Relaxed structures from a DFT study of the aqueous equilibrium [HfCl2(OH)2(H2O)2] ⇌ [HfCl2(OH)3(H2O)]⁻ + H⁺

They can include metastable forms and fragments. Learned potentials proposed many of the starting structures.

A dissolved species (2 Cl, 6 H, 1 Hf and 4 O atoms, singlet), relaxed in B3LYP-D4 in a continuum of water:
13
pbc="F F F"
Hf -0.075 0.337 0.578
Cl 1.51 1.815 -0.664
Cl -1.546 -1.647 0.952
O 1.287 -1.298 -0.334
O -1.369 1.717 1.115
O 0.916 0.264 2.277
O -1.055 0.223 -1.524
H -2.126 2.132 0.681
H 1.946 -1.1 -1.02
H 1.675 -0.252 2.58
H -1.526 -0.573 -1.822
H 0.963 -2.197 -0.513
H -0.6 0.58 -2.305

A dissolved species (2 Cl, 8 H, 1 Hf and 5 O atoms, singlet), relaxed in B3LYP-D4 in a continuum of water:
16
pbc="F F F"
Hf -0.027 -0.272 -0.097
Cl 0.401 -0.736 2.344
Cl -0.346 1.563 -1.893
O -0.025 -2.62 -0.035
O 1.489 -0.931 -1.252
O -1.287 1.383 0.986
O -1.866 -0.907 -0.624
O 1.593 1.333 0.465
H 1.653 2.08 -0.155
H -2.581 -0.268 -0.752
H 0.647 -2.96 -0.651
H 2.113 -0.305 -1.647
H -0.995 1.696 1.858
H 1.568 1.725 1.354
H -1.458 2.179 0.453
H -0.879 -2.96 -0.353

A dissolved species (2 Cl, 6 H, 1 Hf and 4 O atoms, singlet), relaxed in B3LYP-D4 in a continuum of water:
13
pbc="F F F"
Hf 0.727 -0.189 0.256
Cl 1.137 2.23 0.851
Cl 2.957 -0.494 -0.759
O -1.368 0.377 0.981
O 0.018 0.836 -1.695
O -0.172 -1.753 -0.562
O 1.163 -0.948 2.015
H -1.63 1.306 1.091
H -2.117 -0.075 0.556
H -0.648 0.408 -2.257
H -0.112 1.794 -1.781
H -0.799 -1.841 -1.292
H 0.845 -1.651 2.595

A dissolved species with 12 outer waters (2 Cl, 30 H, 1 Hf and 16 O atoms, singlet), relaxed in B3LYP-D4 in a continuum of water:
49
pbc="F F F"
Hf 0.552 0.182 1.683
Cl 2.474 1.6 0.915
Cl -1.357 -1.48 1.822
O 1.765 -1.527 0.745
O -0.604 1.755 2.222
O 1.3 -0.273 3.412
O -0.118 0.371 -0.464
H -0.68 1.988 3.16
H 2.053 -1.397 -0.201
H 1.972 -0.772 3.932
H -0.683 -0.348 -0.877
H 1.347 -2.441 0.741
H 0.533 0.668 -1.164
O 2.404 -1.337 -1.867
H 3.317 -1.507 -2.144
H 2.174 -0.443 -2.207
O 0.319 -3.204 -2.148
H 1.079 -2.583 -2.158
H -0.463 -2.619 -2.051
O -2.255 3.545 1.052
H -1.622 2.905 1.483
H -1.869 4.424 1.186
O -1.755 -1.447 -1.489
H -2.448 -0.878 -1.918
H -2.154 -1.776 -0.666
O 3.305 -1.661 4.642
H 3.008 -2.497 5.033
H 3.696 -1.91 3.767
O -3.463 0.35 -2.592
H -4.378 0.294 -2.278
H -3.076 1.136 -2.133
O 4.188 -2.071 2.084
H 4.424 -2.977 1.836
H 3.355 -1.883 1.594
O 0.649 -3.917 0.478
H 0.471 -3.772 -0.488
H -0.219 -3.831 0.905
O -0.364 2.738 -3.571
H -0.807 2.328 -4.329
H -1.016 2.687 -2.831
O 1.534 1.229 -2.374
H 0.897 1.772 -2.913
H 2.135 1.864 -1.953
O -4.813 3.23 2.08
H -3.909 3.351 1.707
H -5.401 3.26 1.311
O -1.97 2.306 -1.377
H -2.184 2.903 -0.621
H -1.343 1.666 -0.978

A dissolved species with 12 outer waters (2 Cl, 30 H, 1 Hf and 16 O atoms, singlet), relaxed in B3LYP-D4 in a continuum of water:
49
pbc="F F F"
Hf 0.95 0.48 1.752
Cl 2.637 2.17 0.976
Cl -0.55 -1.519 1.947
O 2.413 -1.021 0.929
O -0.499 1.775 2.214
O 1.698 0.328 3.613
O 0.249 0.562 -0.355
H -1.291 1.854 1.633
H 3.058 -0.725 0.222
H 2.59 0.041 3.856
H -0.498 0.014 -0.722
H 2.089 -1.918 0.621
H 0.684 1.024 -1.122
O -1.666 -0.907 -1.454
H -2.311 -1.325 -0.864
H -2.185 -0.376 -2.122
O 1.311 1.656 -2.537
H 2.019 2.3 -2.389
H 1.749 0.842 -2.896
O -3.95 0.37 2.899
H -3.906 -0.595 2.83
H -3.244 0.613 3.553
O 0.416 -2.437 -2.338
H 0.116 -3.11 -2.967
H -0.394 -1.929 -2.077
O -1.933 1.284 4.508
H -1.376 1.527 3.728
H -1.369 0.639 4.992
O -2.919 0.64 -3.235
H -3.096 0.19 -4.075
H -2.243 1.335 -3.448
O 4.039 -0.234 -1.034
H 3.505 -0.426 -1.843
H 4.007 0.732 -0.94
O 2.379 -0.742 -3.176
H 1.672 -1.396 -2.94
H 2.701 -0.993 -4.055
O 1.566 -3.366 -0.019
H 1.134 -3.092 -0.865
H 0.829 -3.614 0.56
O -0.007 -0.404 5.644
H 0.632 -0.184 4.92
H -0.204 -1.345 5.523
O -1.033 2.558 -3.659
H -0.883 2.784 -4.59
H -0.158 2.249 -3.322
O -2.84 1.621 0.688
H -2.601 0.953 0.026
H -3.292 1.118 1.409

A dissolved species (2 Cl, 5 H, 1 Hf and 4 O atoms, charge -1, singlet), relaxed in B3LYP-D4 in a continuum of water:
12
pbc="F F F"
Hf 0.084 0.234 -0.322
Cl -0.012 -2.18 -1.26
Cl -2.45 0.437 -0.741
O 1.851 -0.194 0.563
O 0.065 2.053 0.548
O -0.791 -0.737 1.619
O 0.657 0.883 -2.138
H -0.648 2.703 0.501
H 2.342 -1.015 0.426
H -1.688 -1.109 1.61
H 0.821 0.304 -2.894
H -0.232 -1.379 2.086

A dissolved species (2 Cl, 3 H, 1 Hf and 3 O atoms, charge -1, singlet), relaxed in B3LYP-D4 in a continuum of water:
9
pbc="F F F"
Hf 0.171 -0.069 0.233
Cl 1.617 -0.657 2.197
Cl -1.293 0.528 -1.754
O 0.55 -1.839 -0.631
O -1.431 0.146 1.42
O 1.321 1.517 -0.204
H -2.324 0.397 1.148
H 0.198 -2.156 -1.473
H 1.19 2.132 -0.937

A dissolved species (2 Cl, 7 H, 1 Hf and 5 O atoms, charge -1, singlet), relaxed in B3LYP-D4 in a continuum of water:
15
pbc="F F F"
Hf -0.438 -0.049 0.203
Cl 1.012 -1.008 2.092
Cl -0.815 -2.619 -0.759
O -2.215 -0.636 1.038
O 1.315 1.583 0.057
O -0.963 1.684 1.158
O 1.447 -0.809 -1.082
O -1.061 0.581 -1.62
H 2.246 1.349 0.203
H -1.836 1.657 1.574
H 1.199 -1.727 -1.307
H -2.474 -1.537 0.797
H -0.82 0.13 -2.441
H 2.297 -0.875 -0.615
H 1.106 2.278 0.703

A dissolved species (2 Cl, 3 H, 1 Hf and 3 O atoms, charge -1, singlet), relaxed in B3LYP-D4 in a continuum of water:
9
pbc="F F F"
Hf -0.029 -0.037 0.061
Cl -0.34 -0.959 -2.276
Cl 0.51 0.861 2.363
O 0.276 -1.906 0.736
O -1.923 0.587 0.15
O 1.461 1.108 -0.656
H -2.301 1.301 -0.381
H 1.684 1.163 -1.595
H 0.661 -2.118 1.597

A dissolved species (2 Cl, 5 H, 1 Hf and 4 O atoms, charge -1, singlet), relaxed in B3LYP-D4 in a continuum of water:
12
pbc="F F F"
Hf 0.063 0.32 -0.243
Cl 0.087 1.312 2.152
Cl -2.489 0.663 -0.293
O 0.545 2.134 -0.969
O 1.876 -0.505 0.103
O -0.695 -1.626 0.812
O -0.036 -0.583 -2.043
H 0.725 2.909 -0.419
H 2.392 -0.374 0.91
H -0.106 -2.054 1.454
H -1.586 -1.648 1.199
H -0.778 -0.546 -2.662

A dissolved species (2 Cl, 3 H, 1 Hf and 3 O atoms, charge -1, singlet), relaxed in B3LYP-D4 in a continuum of water:
9
pbc="F F F"
Hf 0.02 -0.069 -0.009
Cl 2.513 -0.344 0.326
Cl -2.429 0.324 -0.519
O -0.402 -0.853 1.778
O 0.098 -1.387 -1.525
O 0.345 1.894 -0.299
H 0.919 -1.755 -1.879
H -0.702 -0.351 2.55
H -0.362 2.542 -0.423

A dissolved species (2 Cl, 5 H, 1 Hf and 4 O atoms, charge -1, singlet), relaxed in B3LYP-D4 in a continuum of water:
12
pbc="F F F"
Hf 0.031 -0.477 0.38
Cl 2.28 0.474 1.344
Cl -0.013 -2.286 2.11
O 1.201 -1.426 -0.986
O -0.85 0.977 1.501
O 0.171 1.25 -1.159
O -1.682 -1.074 -0.498
H 2.131 -1.275 -1.198
H -0.416 1.723 1.935
H -2.562 -0.785 -0.219
H -0.541 1.91 -1.118
H 0.25 0.989 -2.091

A dissolved species (2 Cl, 3 H, 1 Hf and 3 O atoms, charge -1, singlet), relaxed in B3LYP-D4 in a continuum of water:
9
pbc="F F F"
Hf -0.101 0.12 -0.111
Cl -0.993 1.893 -1.631
Cl -0.907 1.576 1.851
O 0.474 -0.941 -1.708
O 1.751 0.216 0.649
O -1.235 -1.377 0.575
H 1.916 0.592 1.526
H -1.625 -1.377 1.46
H 0.719 -0.703 -2.611

A dissolved species with 12 outer waters (2 Cl, 29 H, 1 Hf and 16 O atoms, charge -1, singlet), relaxed in B3LYP-D4 in a continuum of water:
48
pbc="F F F"
Hf -0.921 0.463 -0.157
Cl -2.542 -1.546 -0.268
Cl -2.898 2.014 -0.703
O 0.613 -0.76 0.395
O 0.215 2.095 0.372
O -1.664 0.509 1.971
O -0.446 0.313 -2.128
H 1.162 1.975 0.2
H 0.751 -1.673 0.064
H -2.025 -0.276 2.477
H 0.138 -0.432 -2.402
H -1.04 0.985 2.579
O -1.317 1.557 -4.374
H -1.015 1.064 -3.565
H -0.549 1.558 -4.965
O 1.477 -1.664 -2.716
H 1.264 -2.352 -2.052
H 2.128 -1.098 -2.25
O 0.428 4.266 -1.386
H -0.338 4.228 -2.004
H 0.222 3.585 -0.704
O 1.507 -0.717 2.889
H 2.465 -0.861 2.893
H 1.233 -0.725 1.924
O 2.914 0.153 -0.971
H 2.602 0.928 -1.489
H 2.142 -0.09 -0.411
O -1.799 3.948 -3.063
H -1.582 3.171 -3.634
H -2.301 3.537 -2.333
O -2.531 -1.539 3.424
H -1.697 -2.057 3.544
H -3.113 -2.117 2.907
O 0.377 1.838 3.164
H 0.909 1.011 3.198
H 0.443 2.113 2.22
O 1.728 2.084 -2.639
H 0.934 1.516 -2.531
H 1.436 2.94 -2.254
O -0.109 -2.801 3.562
H 0.557 -2.083 3.403
H 0.193 -3.289 4.343
O -0.986 -3.976 1.192
H -0.658 -3.617 2.048
H -1.558 -3.267 0.836
O 1.044 -3.41 -0.523
H 0.334 -3.733 0.091
H 1.875 -3.764 -0.171

A dissolved species with 12 outer waters (2 Cl, 29 H, 1 Hf and 16 O atoms, charge -1, singlet), relaxed in B3LYP-D4 in a continuum of water:
48
pbc="F F F"
Hf 0.006 -0.252 0.111
Cl -0.353 -2.416 -1.382
Cl -2.411 0.533 -0.633
O 1.657 -1.07 0.896
O 0.177 1.445 1.196
O -1.2 -1.324 1.631
O 0.816 0.556 -1.577
H -0.229 2.303 0.922
H 2.277 -1.608 0.357
H -2.096 -1.754 1.514
H 0.558 0.234 -2.468
H -0.756 -1.782 2.405
O -0.789 3.857 0.265
H -0.497 3.669 -0.665
H -1.757 3.835 0.23
O 3.489 0.14 -1.898
H 3.657 0.273 -2.843
H 2.527 0.355 -1.776
O 3.235 -2.442 -0.985
H 3.393 -1.565 -1.413
H 2.454 -2.797 -1.44
O 0.165 3.146 -2.195
H 0.492 2.251 -1.92
H -0.588 2.923 -2.776
O -3.568 -2.512 1.335
H -3.524 -3.429 1.648
H -3.661 -2.577 0.353
O -0.01 -2.524 3.68
H 0.802 -1.954 3.765
H -0.503 -2.394 4.504
O -0.184 -0.365 -4.039
H -0.545 -1.136 -3.568
H -0.893 0.315 -3.997
O 0.67 1.502 3.856
H 0.424 1.498 2.893
H -0.158 1.326 4.326
O -3.575 -2.37 -1.425
H -2.64 -2.631 -1.55
H -3.504 -1.397 -1.37
O -1.953 1.743 -3.545
H -2.763 1.959 -4.032
H -2.252 1.41 -2.672
O 2.126 -0.863 3.557
H 1.672 -0.013 3.762
H 2.059 -0.927 2.57
O 2.836 2.308 1.154
H 1.909 1.972 1.167
H 3.014 2.55 2.075
